Relaxed structures: Fm-3m NdSb(100) on Im-3m W(100)

1 cell of NdSb(100) on 2 of W(100), with [01-1] along [01-1]; the film is strained by −1.1% and −1.1% in the plane and +0.4% along its normal. The learned potential PET-MAD placed the film on the substrate, for up to three pairs of terminations. DFT then relaxed up to 6 Å on each side of the interface, with the rest of the substrate held and the rest of the film rigid, and the same atoms of each slab alone.

The interface (4 Nd, 4 Sb and 16 W atoms), relaxed in r2SCAN+rVV10:
24
Lattice="3.1589 3.1589 0 -3.1589 3.1589 0 0 0 38.4" pbc="T T F"
W -1.573 1.579 7.689
W -1.573 4.738 7.689
W -3.156 3.159 9.084
W 0.002 3.159 9.084
W -1.579 1.579 10.734
W 1.58 1.579 10.734
W 0 0 12.278
W 0 3.159 12.278
W -1.58 1.58 13.883
W 1.579 1.58 13.881
W -0.001 0.001 15.439
W -0.001 3.16 15.439
W 1.578 1.581 17.037
W -1.581 1.581 17.07
W -0.002 0.002 18.542
W -0.002 3.161 18.542
Sb 1.577 1.581 20.373
Nd 1.577 4.74 20.883
Nd 1.57 1.586 24.048
Sb 1.569 4.745 24.045
Sb 1.568 1.588 27.206
Nd 1.568 4.744 27.225
Nd 1.568 1.593 30.39
Sb -1.591 1.594 30.565

The strained slab of Fm-3m NdSb(100) alone (4 Nd and 4 Sb atoms), relaxed in r2SCAN+rVV10:
8
Lattice="3.1589 3.1589 0 -3.1589 3.1589 0 0 0 23.04" pbc="T T F"
Sb 1.555 1.603 6.677
Nd 1.555 4.761 6.861
Nd 1.554 1.597 9.93
Sb 1.554 4.755 9.979
Sb 1.554 1.591 13.143
Nd 1.553 4.747 13.162
Nd 1.554 1.595 16.327
Sb 1.554 4.755 16.502
